Relaxed structures from a DFT study of these cases:
- B2H6 adsorbed on amorphous Al2O3 with 7.2 OH per nm²
- the reaction B2H6 → B2H6* (in which its B-H bond parts) on amorphous Al2O3 with 7.2 OH per nm²
- the reaction O-H* + B2H6 → O-B2H5* + H2 on amorphous Al2O3 with 7.2 OH per nm²

They can include metastable forms and reference structures, such as a clean host or a free molecule. Learned potentials proposed many of the starting structures, and made any amorphous part.

A slab (Al36B2H20O61), relaxed in r2SCAN+rVV10 with the first 52 atoms held:
119
Lattice="10.3634 0 0 -0.0736 10.699 0 0 0 30" pbc="T T F"
H 0.559 4.656 6
H 9.607 0.713 6.198
H 5.632 10.403 6.731
O 0.467 5.129 6.828
O 9.748 10.666 6.761
H 9.216 6.821 7.071
O 5.081 10.394 7.52
H 5.85 3.325 7.611
H 1.074 0.032 7.696
O 8.667 6.339 7.703
O 9.895 2.857 7.856
O 7.309 9.059 7.923
O 7.394 1.112 8.008
O 5.21 2.731 8.013
O 2.407 3.369 8.13
Al 9.449 4.684 8.081
Al 1.776 5.05 8.104
O 2.843 6.349 8.106
Al 8.641 10.293 8.097
O 1.708 0.529 8.281
Al 1.059 2.227 8.485
Al 5.694 1.061 8.626
O 7.882 4.029 8.639
O 9.609 8.793 8.656
Al 8.473 2.212 8.85
Al 5.698 9.097 8.78
Al 8.071 7.672 8.858
O 3.776 9.044 9.201
Al 3.864 3.176 9.336
O 0.419 4.942 9.326
O 9.387 0.712 9.424
Al 3.141 7.388 9.432
O 4.031 1.361 9.509
O 6.329 7.542 9.528
Al 2.936 10.63 9.5
O 5.972 10.427 9.972
Al 6.879 4.149 10.114
O 0.801 2.328 10.245
O 5.134 4.168 10.174
Al 10.305 8.272 10.16
O 1.593 7.613 10.329
O 9.011 7.104 10.36
O 7.605 2.534 10.503
O 2.728 4.054 10.619
Al 0.226 0.58 10.739
O 4.096 6.629 10.674
Al 0.954 4.024 10.782
O 1.936 10.629 10.955
O 7.274 5.504 11.122
Al 5.875 6.843 11.183
O 9.971 9.604 11.252
Al 4.009 4.947 11.604
Al 5.876 10.12 11.64
Al 8.893 5.928 11.705
O 10.07 4.557 11.959
Al 8.003 1.816 12.094
Al 1.994 7.28 12.081
O 9.726 1.316 12.201
O 6.366 8.453 12.194
O 4.379 10.547 12.498
O 6.869 0.551 12.585
O 2.476 5.651 12.563
O 5.237 5.972 12.617
O 0.288 7.44 12.677
Al 2.544 10.402 12.689
O 4.484 3.605 12.815
Al 10.099 9.141 12.901
O 2.753 8.532 13.07
O 7.596 3.116 13.177
O 2.294 1.446 13.295
O 8.631 5.935 13.512
O 0.886 10.243 13.526
Al 0.371 1.229 13.718
Al 3.501 2.548 13.804
Al 6.007 3.344 13.811
Al 9.71 4.358 13.834
Al 7.073 8.519 13.873
Al 5.359 0.237 14.035
O 8.821 8.617 13.956
Al 2.262 5.391 14.294
Al 5.146 6.152 14.32
O 0.218 2.893 14.364
O 5.056 1.913 14.499
Al 9.962 7.059 14.464
O 0.565 5.532 14.559
H 1.613 3.337 14.84
O 2.575 3.712 14.81
O 6.499 7.153 14.799
O 6.613 9.99 14.795
O 9.399 0.853 14.931
O 6.039 4.728 14.933
O 3.501 6.545 14.876
Al 2.866 8.343 14.937
O 3.872 10.011 14.902
Al 7.655 5.64 15.097
O 1.005 8.061 15.19
O 8.646 4.165 15.348
Al 8.024 10.66 15.691
Al 9.225 2.518 15.765
O 8.861 6.766 15.943
H 3.899 10.11 15.869
H 0.83 8.414 16.072
O 7.608 1.601 16.313
H 8.566 7.611 16.346
H 1.096 10.68 16.438
O 3.118 8.547 16.691
O 8.425 9.41 16.824
H 7.055 1.848 17.053
O 10.13 2.514 17.247
H 3.145 7.771 17.249
H 2.63 1.062 17.439
B 1.682 0.339 17.452
H 0.075 3.357 17.581
H 9.009 9.612 17.56
H 1.911 9.971 18.188
H 0.755 0.837 18.261
H 0.037 9.718 18.932
B 0.973 10.464 18.946
H 1.524 0.088 19.986

A slab (Al36B2H20O61), relaxed in r2SCAN+rVV10 with the first 52 atoms held:
119
Lattice="10.3634 0 0 -0.0736 10.699 0 0 0 30" pbc="T T F"
H 0.559 4.656 6
H 9.607 0.713 6.198
H 5.632 10.403 6.731
O 0.467 5.129 6.828
O 9.748 10.666 6.761
H 9.216 6.821 7.071
O 5.081 10.394 7.52
H 5.85 3.325 7.611
H 1.074 0.032 7.696
O 8.667 6.339 7.703
O 9.895 2.857 7.856
O 7.309 9.059 7.923
O 7.394 1.112 8.008
O 5.21 2.731 8.013
O 2.407 3.369 8.13
Al 9.449 4.684 8.081
Al 1.776 5.05 8.104
O 2.843 6.349 8.106
Al 8.641 10.293 8.097
O 1.708 0.529 8.281
Al 1.059 2.227 8.485
Al 5.694 1.061 8.626
O 7.882 4.029 8.639
O 9.609 8.793 8.656
Al 8.473 2.212 8.85
Al 5.698 9.097 8.78
Al 8.071 7.672 8.858
O 3.776 9.044 9.201
Al 3.864 3.176 9.336
O 0.419 4.942 9.326
O 9.387 0.712 9.424
Al 3.141 7.388 9.432
O 4.031 1.361 9.509
O 6.329 7.542 9.528
Al 2.936 10.63 9.5
O 5.972 10.427 9.972
Al 6.879 4.149 10.114
O 0.801 2.328 10.245
O 5.134 4.168 10.174
Al 10.305 8.272 10.16
O 1.593 7.613 10.329
O 9.011 7.104 10.36
O 7.605 2.534 10.503
O 2.728 4.054 10.619
Al 0.226 0.58 10.739
O 4.096 6.629 10.674
Al 0.954 4.024 10.782
O 1.936 10.629 10.955
O 7.274 5.504 11.122
Al 5.875 6.843 11.183
O 9.971 9.604 11.252
Al 4.009 4.947 11.604
Al 5.887 10.121 11.641
Al 8.891 5.935 11.699
O 10.055 4.549 11.952
Al 8.016 1.816 12.089
Al 1.99 7.268 12.084
O 9.745 1.326 12.215
O 6.371 8.448 12.192
O 4.388 10.533 12.501
O 6.892 0.55 12.576
O 2.475 5.649 12.568
O 5.236 5.97 12.619
O 0.27 7.424 12.665
Al 2.551 10.396 12.689
O 4.507 3.571 12.776
Al 10.093 9.125 12.896
O 2.736 8.533 13.066
O 7.631 3.122 13.181
O 2.31 1.425 13.327
O 8.613 5.932 13.509
O 0.877 10.225 13.53
Al 0.401 1.205 13.719
Al 3.491 2.585 13.842
Al 6.01 3.334 13.782
Al 9.675 4.366 13.807
Al 7.064 8.508 13.872
Al 5.346 0.232 14.042
O 8.815 8.618 13.959
O 0.298 2.918 14.335
Al 2.266 5.35 14.311
Al 5.128 6.139 14.323
O 5.074 1.909 14.494
O 0.548 5.516 14.535
Al 9.961 7.044 14.461
H 1.242 3.25 14.664
O 2.614 3.734 14.804
O 6.487 7.146 14.804
O 6.62 9.99 14.789
O 9.402 0.926 14.941
O 6.047 4.716 14.917
O 3.492 6.56 14.876
Al 2.853 8.329 14.936
O 3.893 9.973 14.91
Al 7.64 5.635 15.09
O 0.987 8.049 15.18
O 8.652 4.147 15.339
Al 8.039 10.656 15.661
Al 9.152 2.52 15.851
O 8.854 6.745 15.941
H 3.914 10.081 15.875
H 0.835 8.371 16.077
H 1.536 0.299 16.253
H 8.57 7.591 16.346
O 7.595 1.569 16.352
O 3.034 8.553 16.705
O 8.487 9.423 16.796
H 6.939 1.792 17.012
H 3.9 1.547 17.225
O 10.136 2.553 17.266
H 3.086 7.77 17.253
B 1.667 0.397 17.434
H 9.073 9.665 17.516
H 0.051 3.409 17.593
H 1.936 1.655 17.756
H 2.777 10.595 17.785
B 3.108 1.148 18.027
H 0.783 10.65 18.183
H 3.309 1.266 19.194

A slab (Al36B2H20O61), relaxed in r2SCAN+rVV10 with the first 52 atoms held:
119
Lattice="10.3634 0 0 -0.0736 10.699 0 0 0 30" pbc="T T F"
H 0.559 4.656 6
H 9.607 0.713 6.198
H 5.632 10.403 6.731
O 0.467 5.129 6.828
O 9.748 10.666 6.761
H 9.216 6.821 7.071
O 5.081 10.394 7.52
H 5.85 3.325 7.611
H 1.074 0.032 7.696
O 8.667 6.339 7.703
O 9.895 2.857 7.856
O 7.309 9.059 7.923
O 7.394 1.112 8.008
O 5.21 2.731 8.013
O 2.407 3.369 8.13
Al 9.449 4.684 8.081
Al 1.776 5.05 8.104
O 2.843 6.349 8.106
Al 8.641 10.293 8.097
O 1.708 0.529 8.281
Al 1.059 2.227 8.485
Al 5.694 1.061 8.626
O 7.882 4.029 8.639
O 9.609 8.793 8.656
Al 8.473 2.212 8.85
Al 5.698 9.097 8.78
Al 8.071 7.672 8.858
O 3.776 9.044 9.201
Al 3.864 3.176 9.336
O 0.419 4.942 9.326
O 9.387 0.712 9.424
Al 3.141 7.388 9.432
O 4.031 1.361 9.509
O 6.329 7.542 9.528
Al 2.936 10.63 9.5
O 5.972 10.427 9.972
Al 6.879 4.149 10.114
O 0.801 2.328 10.245
O 5.134 4.168 10.174
Al 10.305 8.272 10.16
O 1.593 7.613 10.329
O 9.011 7.104 10.36
O 7.605 2.534 10.503
O 2.728 4.054 10.619
Al 0.226 0.58 10.739
O 4.096 6.629 10.674
Al 0.954 4.024 10.782
O 1.936 10.629 10.955
O 7.274 5.504 11.122
Al 5.875 6.843 11.183
O 9.971 9.604 11.252
Al 4.009 4.947 11.604
Al 5.889 10.122 11.643
Al 8.89 5.936 11.707
O 10.05 4.543 11.953
Al 8.02 1.816 12.086
Al 1.989 7.265 12.081
O 9.748 1.328 12.212
O 6.372 8.449 12.197
O 4.389 10.535 12.502
O 6.889 0.557 12.575
O 2.475 5.646 12.566
O 5.233 5.974 12.618
O 0.265 7.418 12.659
Al 2.554 10.393 12.687
O 4.515 3.566 12.766
Al 10.094 9.122 12.897
O 2.738 8.53 13.059
O 7.651 3.122 13.185
O 2.308 1.425 13.326
O 8.603 5.924 13.521
O 0.882 10.22 13.529
Al 0.402 1.199 13.711
Al 3.497 2.585 13.83
Al 6.02 3.333 13.774
Al 9.648 4.355 13.809
Al 7.064 8.502 13.879
Al 5.348 0.231 14.046
O 8.814 8.619 13.959
Al 2.263 5.35 14.309
Al 5.134 6.137 14.322
O 0.29 2.908 14.358
Al 9.96 7.03 14.45
O 5.077 1.911 14.496
O 0.542 5.498 14.526
H 1.245 3.252 14.654
O 2.61 3.728 14.796
O 6.486 7.147 14.821
O 6.625 9.993 14.79
O 9.412 0.905 14.929
O 6.045 4.71 14.898
O 3.493 6.557 14.876
Al 2.851 8.326 14.928
O 3.892 9.98 14.908
Al 7.633 5.631 15.148
O 0.992 8.033 15.165
O 8.648 4.132 15.358
Al 8.051 10.646 15.663
Al 9.191 2.505 15.853
O 8.884 6.753 15.935
H 3.905 10.036 15.881
H 0.852 8.319 16.076
O 7.642 1.557 16.381
H 8.605 7.594 16.354
O 3.009 8.599 16.69
O 8.488 9.406 16.798
H 7.001 1.81 17.045
O 10.096 2.537 17.316
H 6.9 5.645 17.304
H 3.094 7.849 17.277
H 0.523 3.069 17.395
H 8.963 9.655 17.593
H 8.448 4.481 17.998
H 6.529 3.787 18.119
B 7.181 4.781 18.086
H 9.094 6.074 19.113
B 8.491 5.054 19.193
H 7.194 5.33 19.27
H 8.74 4.221 19.999

A slab (Al36B2H20O61), relaxed in r2SCAN+rVV10 with the first 52 atoms held:
119
Lattice="10.3634 0 0 -0.0736 10.699 0 0 0 30" pbc="T T F"
H 0.559 4.656 6
H 9.607 0.713 6.198
H 5.632 10.403 6.731
O 0.467 5.129 6.828
O 9.748 10.666 6.761
H 9.216 6.821 7.071
O 5.081 10.394 7.52
H 5.85 3.325 7.611
H 1.074 0.032 7.696
O 8.667 6.339 7.703
O 9.895 2.857 7.856
O 7.309 9.059 7.923
O 7.394 1.112 8.008
O 5.21 2.731 8.013
O 2.407 3.369 8.13
Al 9.449 4.684 8.081
Al 1.776 5.05 8.104
O 2.843 6.349 8.106
Al 8.641 10.293 8.097
O 1.708 0.529 8.281
Al 1.059 2.227 8.485
Al 5.694 1.061 8.626
O 7.882 4.029 8.639
O 9.609 8.793 8.656
Al 8.473 2.212 8.85
Al 5.698 9.097 8.78
Al 8.071 7.672 8.858
O 3.776 9.044 9.201
Al 3.864 3.176 9.336
O 0.419 4.942 9.326
O 9.387 0.712 9.424
Al 3.141 7.388 9.432
O 4.031 1.361 9.509
O 6.329 7.542 9.528
Al 2.936 10.63 9.5
O 5.972 10.427 9.972
Al 6.879 4.149 10.114
O 0.801 2.328 10.245
O 5.134 4.168 10.174
Al 10.305 8.272 10.16
O 1.593 7.613 10.329
O 9.011 7.104 10.36
O 7.605 2.534 10.503
O 2.728 4.054 10.619
Al 0.226 0.58 10.739
O 4.096 6.629 10.674
Al 0.954 4.024 10.782
O 1.936 10.629 10.955
O 7.274 5.504 11.122
Al 5.875 6.843 11.183
O 9.971 9.604 11.252
Al 4.009 4.947 11.604
Al 5.878 10.119 11.64
Al 8.893 5.928 11.705
O 10.07 4.557 11.958
Al 8.005 1.816 12.093
Al 1.993 7.279 12.081
O 9.726 1.313 12.203
O 6.367 8.452 12.193
O 4.38 10.544 12.498
O 6.87 0.552 12.585
O 2.476 5.652 12.565
O 5.236 5.973 12.617
O 0.287 7.438 12.675
Al 2.545 10.401 12.688
O 4.484 3.607 12.817
Al 10.099 9.141 12.901
O 2.752 8.531 13.07
O 7.601 3.118 13.177
O 2.298 1.444 13.301
O 8.63 5.935 13.513
O 0.888 10.242 13.523
Al 0.373 1.227 13.72
Al 3.503 2.548 13.808
Al 6.01 3.343 13.81
Al 9.709 4.357 13.834
Al 7.073 8.515 13.871
Al 5.362 0.234 14.033
O 8.821 8.615 13.954
Al 2.261 5.392 14.295
Al 5.146 6.151 14.32
O 0.215 2.892 14.361
O 5.059 1.91 14.494
Al 9.961 7.058 14.461
O 0.563 5.531 14.557
H 1.616 3.339 14.849
O 2.576 3.714 14.812
O 6.499 7.152 14.801
O 6.615 9.986 14.793
O 9.41 0.848 14.942
O 6.041 4.727 14.932
O 3.502 6.546 14.878
Al 2.862 8.343 14.937
O 3.883 9.995 14.905
Al 7.655 5.64 15.098
O 1.001 8.061 15.184
O 8.648 4.168 15.355
Al 8.019 10.667 15.687
Al 9.226 2.517 15.763
O 8.861 6.768 15.945
H 3.912 10.111 15.868
H 0.847 8.377 16.083
H 1.467 0.214 16.306
O 7.587 1.612 16.275
H 8.567 7.613 16.347
O 3.076 8.54 16.701
O 8.42 9.431 16.838
H 6.973 1.872 16.962
H 3.811 1.551 17.187
O 10.144 2.493 17.237
H 3.121 7.753 17.243
B 1.631 0.329 17.481
H 9.028 9.663 17.544
H 10.236 3.315 17.719
H 1.862 1.598 17.782
H 2.769 10.573 17.806
B 3.059 1.136 18.019
H 0.787 10.562 18.26
H 3.297 1.28 19.177

A slab (Al36B2H20O61), relaxed in r2SCAN+rVV10 with the first 52 atoms held:
119
Lattice="10.3634 0 0 -0.0736 10.699 0 0 0 30" pbc="T T F"
H 0.559 4.656 6
H 9.607 0.713 6.198
H 5.632 10.403 6.731
O 0.467 5.129 6.828
O 9.748 10.666 6.761
H 9.216 6.821 7.071
O 5.081 10.394 7.52
H 5.85 3.325 7.611
H 1.074 0.032 7.696
O 8.667 6.339 7.703
O 9.895 2.857 7.856
O 7.309 9.059 7.923
O 7.394 1.112 8.008
O 5.21 2.731 8.013
O 2.407 3.369 8.13
Al 9.449 4.684 8.081
Al 1.776 5.05 8.104
O 2.843 6.349 8.106
Al 8.641 10.293 8.097
O 1.708 0.529 8.281
Al 1.059 2.227 8.485
Al 5.694 1.061 8.626
O 7.882 4.029 8.639
O 9.609 8.793 8.656
Al 8.473 2.212 8.85
Al 5.698 9.097 8.78
Al 8.071 7.672 8.858
O 3.776 9.044 9.201
Al 3.864 3.176 9.336
O 0.419 4.942 9.326
O 9.387 0.712 9.424
Al 3.141 7.388 9.432
O 4.031 1.361 9.509
O 6.329 7.542 9.528
Al 2.936 10.63 9.5
O 5.972 10.427 9.972
Al 6.879 4.149 10.114
O 0.801 2.328 10.245
O 5.134 4.168 10.174
Al 10.305 8.272 10.16
O 1.593 7.613 10.329
O 9.011 7.104 10.36
O 7.605 2.534 10.503
O 2.728 4.054 10.619
Al 0.226 0.58 10.739
O 4.096 6.629 10.674
Al 0.954 4.024 10.782
O 1.936 10.629 10.955
O 7.274 5.504 11.122
Al 5.875 6.843 11.183
O 9.971 9.604 11.252
Al 4.009 4.947 11.604
Al 5.891 10.114 11.64
Al 8.889 5.932 11.705
O 10.063 4.556 11.957
Al 8.01 1.819 12.093
Al 1.991 7.265 12.077
O 9.74 1.323 12.215
O 6.381 8.448 12.196
O 4.389 10.527 12.499
O 6.882 0.551 12.578
O 2.486 5.654 12.574
O 5.233 5.975 12.621
O 0.286 7.438 12.679
Al 2.551 10.411 12.685
O 4.516 3.57 12.77
Al 10.097 9.132 12.895
O 2.75 8.538 13.041
O 7.614 3.12 13.178
O 2.309 1.432 13.321
O 8.624 5.938 13.513
O 0.882 10.228 13.536
Al 0.389 1.208 13.724
Al 3.488 2.596 13.833
Al 6.007 3.334 13.794
Al 9.697 4.383 13.823
Al 7.076 8.513 13.881
Al 5.351 0.241 14.024
O 8.827 8.627 13.965
O 0.315 2.926 14.325
Al 2.277 5.355 14.318
Al 5.142 6.142 14.323
O 5.057 1.904 14.499
O 0.565 5.538 14.542
Al 9.983 7.065 14.483
H 1.237 3.249 14.679
O 2.649 3.753 14.806
O 6.493 7.152 14.807
O 6.599 9.995 14.787
O 9.386 0.935 14.938
O 6.052 4.721 14.921
O 3.5 6.592 14.88
Al 2.858 8.347 14.875
O 3.819 9.975 14.917
Al 7.657 5.636 15.099
O 1.046 8.063 15.22
O 8.663 4.145 15.334
Al 8.016 10.677 15.676
H 3.797 10.276 15.848
Al 9.164 2.529 15.889
O 8.861 6.763 15.938
H 0.814 8.522 16.053
H 8.559 7.605 16.345
O 7.577 1.592 16.358
H 1.433 10.5 16.596
O 3.205 8.345 16.775
O 8.398 9.417 16.794
H 7.006 1.778 17.104
H 3.14 7.463 17.15
O 10.16 2.653 17.264
H 9.1 9.548 17.438
H 3.877 10.383 17.423
H 0.232 1.892 17.651
H 0.587 8.979 17.661
B 1.169 10.048 17.681
B 3.34 9.38 17.83
H 0.734 0.139 18.438
H 2.196 9.742 18.404
H 3.815 8.937 18.838

A slab (Al36B2H20O61), relaxed in r2SCAN+rVV10 with the first 52 atoms held:
119
Lattice="10.3634 0 0 -0.0736 10.699 0 0 0 30" pbc="T T F"
H 0.559 4.656 6
H 9.607 0.713 6.198
H 5.632 10.403 6.731
O 0.467 5.129 6.828
O 9.748 10.666 6.761
H 9.216 6.821 7.071
O 5.081 10.394 7.52
H 5.85 3.325 7.611
H 1.074 0.032 7.696
O 8.667 6.339 7.703
O 9.895 2.857 7.856
O 7.309 9.059 7.923
O 7.394 1.112 8.008
O 5.21 2.731 8.013
O 2.407 3.369 8.13
Al 9.449 4.684 8.081
Al 1.776 5.05 8.104
O 2.843 6.349 8.106
Al 8.641 10.293 8.097
O 1.708 0.529 8.281
Al 1.059 2.227 8.485
Al 5.694 1.061 8.626
O 7.882 4.029 8.639
O 9.609 8.793 8.656
Al 8.473 2.212 8.85
Al 5.698 9.097 8.78
Al 8.071 7.672 8.858
O 3.776 9.044 9.201
Al 3.864 3.176 9.336
O 0.419 4.942 9.326
O 9.387 0.712 9.424
Al 3.141 7.388 9.432
O 4.031 1.361 9.509
O 6.329 7.542 9.528
Al 2.936 10.63 9.5
O 5.972 10.427 9.972
Al 6.879 4.149 10.114
O 0.801 2.328 10.245
O 5.134 4.168 10.174
Al 10.305 8.272 10.16
O 1.593 7.613 10.329
O 9.011 7.104 10.36
O 7.605 2.534 10.503
O 2.728 4.054 10.619
Al 0.226 0.58 10.739
O 4.096 6.629 10.674
Al 0.954 4.024 10.782
O 1.936 10.629 10.955
O 7.274 5.504 11.122
Al 5.875 6.843 11.183
O 9.971 9.604 11.252
Al 4.009 4.947 11.604
Al 5.887 10.12 11.64
Al 8.891 5.935 11.699
O 10.055 4.55 11.952
Al 8.016 1.816 12.089
Al 1.99 7.269 12.084
O 9.744 1.326 12.216
O 6.373 8.449 12.192
O 4.389 10.534 12.498
O 6.89 0.55 12.577
O 2.475 5.649 12.568
O 5.236 5.971 12.62
O 0.27 7.424 12.665
Al 2.552 10.397 12.689
O 4.507 3.572 12.775
Al 10.095 9.125 12.896
O 2.737 8.534 13.065
O 7.63 3.122 13.18
O 2.31 1.426 13.327
O 8.613 5.932 13.508
O 0.878 10.225 13.53
Al 0.403 1.205 13.72
Al 3.492 2.586 13.842
Al 6.01 3.336 13.78
Al 9.676 4.368 13.807
Al 7.064 8.508 13.872
Al 5.351 0.235 14.037
O 8.816 8.619 13.96
O 0.299 2.92 14.334
Al 2.267 5.351 14.311
Al 5.128 6.14 14.324
O 5.077 1.911 14.492
O 0.548 5.517 14.536
Al 9.961 7.045 14.461
H 1.241 3.252 14.663
O 2.617 3.736 14.804
O 6.488 7.147 14.804
O 6.623 9.992 14.788
O 9.405 0.927 14.943
O 6.046 4.716 14.917
O 3.491 6.563 14.876
Al 2.853 8.332 14.935
O 3.897 9.974 14.904
Al 7.639 5.635 15.089
O 0.986 8.05 15.179
O 8.651 4.147 15.338
Al 8.041 10.656 15.661
Al 9.152 2.521 15.851
O 8.854 6.744 15.941
H 3.918 10.085 15.869
H 0.824 8.396 16.066
H 1.543 0.319 16.243
H 8.571 7.59 16.348
O 7.595 1.568 16.35
O 3.034 8.568 16.702
O 8.494 9.422 16.794
H 6.918 1.798 16.986
H 3.935 1.6 17.154
O 10.14 2.555 17.263
H 3.046 7.792 17.262
B 1.699 0.449 17.417
H 9.055 9.666 17.533
H 0.033 3.41 17.609
H 1.975 1.714 17.698
H 2.82 10.658 17.756
B 3.15 1.216 17.97
H 0.909 0.02 18.197
H 3.359 1.36 19.132

A slab (Al36B2H18O61), relaxed in r2SCAN+rVV10 with the first 52 atoms held:
117
Lattice="10.3634 0 0 -0.0736 10.699 0 0 0 30" pbc="T T F"
H 0.559 4.656 6
H 9.607 0.713 6.198
H 5.632 10.403 6.731
O 0.467 5.129 6.828
O 9.748 10.666 6.761
H 9.216 6.821 7.071
O 5.081 10.394 7.52
H 5.85 3.325 7.611
H 1.074 0.032 7.696
O 8.667 6.339 7.703
O 9.895 2.857 7.856
O 7.309 9.059 7.923
O 7.394 1.112 8.008
O 5.21 2.731 8.013
O 2.407 3.369 8.13
Al 9.449 4.684 8.081
Al 1.776 5.05 8.104
O 2.843 6.349 8.106
Al 8.641 10.293 8.097
O 1.708 0.529 8.281
Al 1.059 2.227 8.485
Al 5.694 1.061 8.626
O 7.882 4.029 8.639
O 9.609 8.793 8.656
Al 8.473 2.212 8.85
Al 5.698 9.097 8.78
Al 8.071 7.672 8.858
O 3.776 9.044 9.201
Al 3.864 3.176 9.336
O 0.419 4.942 9.326
O 9.387 0.712 9.424
Al 3.141 7.388 9.432
O 4.031 1.361 9.509
O 6.329 7.542 9.528
Al 2.936 10.63 9.5
O 5.972 10.427 9.972
Al 6.879 4.149 10.114
O 0.801 2.328 10.245
O 5.134 4.168 10.174
Al 10.305 8.272 10.16
O 1.593 7.613 10.329
O 9.011 7.104 10.36
O 7.605 2.534 10.503
O 2.728 4.054 10.619
Al 0.226 0.58 10.739
O 4.096 6.629 10.674
Al 0.954 4.024 10.782
O 1.936 10.629 10.955
O 7.274 5.504 11.122
Al 5.875 6.843 11.183
O 9.971 9.604 11.252
Al 4.009 4.947 11.604
Al 5.886 10.112 11.642
Al 8.891 5.936 11.701
O 10.058 4.549 11.956
Al 8.005 1.812 12.087
Al 1.992 7.266 12.082
O 9.738 1.331 12.21
O 6.377 8.446 12.207
O 4.386 10.528 12.495
O 6.889 0.539 12.578
O 2.479 5.648 12.568
O 5.232 5.975 12.623
O 0.267 7.415 12.649
Al 2.551 10.393 12.691
O 4.493 3.567 12.763
Al 10.096 9.118 12.896
O 2.723 8.533 13.071
O 7.595 3.121 13.156
O 2.298 1.425 13.318
O 8.618 5.933 13.514
O 0.871 10.225 13.536
Al 0.389 1.206 13.709
Al 3.484 2.58 13.825
Al 5.99 3.326 13.771
Al 9.699 4.369 13.806
Al 7.075 8.515 13.895
Al 5.347 0.229 14.04
O 8.826 8.586 13.963
O 0.315 2.916 14.347
Al 2.281 5.354 14.312
Al 5.125 6.155 14.328
Al 9.957 7.045 14.438
O 5.057 1.906 14.486
O 0.563 5.523 14.534
H 1.273 3.253 14.651
O 2.618 3.731 14.802
O 6.508 7.135 14.816
O 6.628 10.005 14.805
O 9.399 0.93 14.932
O 6.019 4.708 14.9
O 3.486 6.577 14.88
O 3.886 9.989 14.898
Al 2.828 8.343 14.951
Al 7.615 5.585 15.068
O 0.953 8.055 15.184
O 8.648 4.116 15.294
Al 8.11 0.001 15.705
Al 9.189 2.522 15.862
O 8.886 6.657 15.939
H 3.871 10.091 15.867
H 0.7 8.555 15.971
O 7.616 1.628 16.381
O 3.023 8.655 16.687
O 8.54 9.569 16.891
H 7.943 8.839 17.055
H 7.136 1.8 17.192
B 9.284 6.468 17.239
O 10.083 2.63 17.318
H 2.756 8.017 17.345
H 0.628 2.918 17.374
H 7.135 5.309 17.631
H -0.032 6.867 17.647
H 9.162 5.155 17.66
B 8.121 5.611 18.248
H 8.323 6.872 18.158
H 8.246 5.343 19.397

A slab (Al36B2H18O61), relaxed in r2SCAN+rVV10 with the first 52 atoms held:
117
Lattice="10.3634 0 0 -0.0736 10.699 0 0 0 30" pbc="T T F"
H 0.559 4.656 6
H 9.607 0.713 6.199
H 5.632 10.403 6.731
O 0.467 5.129 6.829
O 9.748 10.666 6.761
H 9.216 6.821 7.071
O 5.081 10.394 7.52
H 5.85 3.325 7.611
H 1.074 0.032 7.696
O 8.667 6.339 7.703
O 9.895 2.857 7.856
O 7.309 9.059 7.923
O 7.394 1.112 8.008
O 5.21 2.731 8.013
O 2.407 3.369 8.13
Al 9.449 4.684 8.081
Al 1.776 5.05 8.104
O 2.843 6.349 8.106
Al 8.641 10.293 8.097
O 1.708 0.529 8.281
Al 1.059 2.227 8.485
Al 5.694 1.061 8.626
O 7.882 4.029 8.639
O 9.609 8.793 8.656
Al 8.473 2.212 8.85
Al 5.698 9.097 8.78
Al 8.071 7.672 8.858
O 3.776 9.044 9.201
Al 3.864 3.176 9.336
O 0.419 4.942 9.326
O 9.387 0.712 9.424
Al 3.141 7.388 9.432
O 4.031 1.361 9.509
O 6.329 7.542 9.528
Al 2.936 10.63 9.5
O 5.972 10.427 9.972
Al 6.879 4.149 10.114
O 0.801 2.328 10.245
O 5.134 4.168 10.174
Al 10.305 8.272 10.16
O 1.593 7.613 10.329
O 9.011 7.104 10.36
O 7.605 2.534 10.503
O 2.728 4.054 10.619
Al 0.226 0.58 10.739
O 4.096 6.629 10.674
Al 0.954 4.024 10.781
O 1.936 10.629 10.955
O 7.274 5.504 11.122
Al 5.875 6.843 11.183
O 9.971 9.604 11.252
Al 4.009 4.947 11.604
Al 5.879 10.12 11.639
Al 8.893 5.931 11.706
O 10.072 4.56 11.959
Al 8.009 1.811 12.094
Al 1.99 7.279 12.082
O 9.731 1.315 12.196
O 6.363 8.45 12.19
O 4.379 10.548 12.491
O 6.874 0.547 12.585
O 2.477 5.653 12.568
O 5.236 5.972 12.62
O 0.281 7.44 12.677
Al 2.546 10.401 12.69
O 4.491 3.6 12.805
Al 10.096 9.145 12.903
O 2.75 8.531 13.066
O 7.606 3.1 13.198
O 2.287 1.458 13.272
O 8.627 5.93 13.517
O 0.891 10.242 13.527
Al 0.381 1.227 13.712
Al 3.502 2.544 13.787
Al 6.006 3.343 13.807
Al 9.716 4.37 13.834
Al 7.065 8.511 13.866
Al 5.343 0.232 14.035
O 8.813 8.62 13.955
Al 2.262 5.406 14.302
Al 5.141 6.153 14.323
O 0.177 2.884 14.361
O 5.054 1.913 14.494
Al 9.958 7.061 14.468
O 0.564 5.535 14.554
O 2.609 3.726 14.803
O 6.497 7.15 14.8
O 6.589 9.976 14.792
O 9.37 0.824 14.889
H 1.686 3.35 14.94
O 6.038 4.725 14.931
O 3.5 6.561 14.879
Al 2.852 8.357 14.938
O 3.835 10.043 14.885
Al 7.65 5.643 15.105
O 0.991 8.065 15.186
O 8.647 4.171 15.373
Al 9.174 2.496 15.662
Al 8.005 10.643 15.671
O 8.856 6.769 15.943
H 3.807 10.159 15.852
H 0.838 8.405 16.077
H 1.591 1.28 16.243
O 7.6 1.605 16.275
H 8.565 7.608 16.357
O 3.072 8.62 16.677
O 8.416 9.426 16.834
H 6.981 1.889 16.948
O 10.15 2.35 17.151
H 1.224 4.111 17.223
B 0.973 1.458 17.274
H 3.021 7.901 17.305
H 8.979 9.662 17.574
B 0.736 3.229 17.878
H 0.828 0.513 18.002
H 1.735 2.302 17.967
H 0.46 3.426 19.026
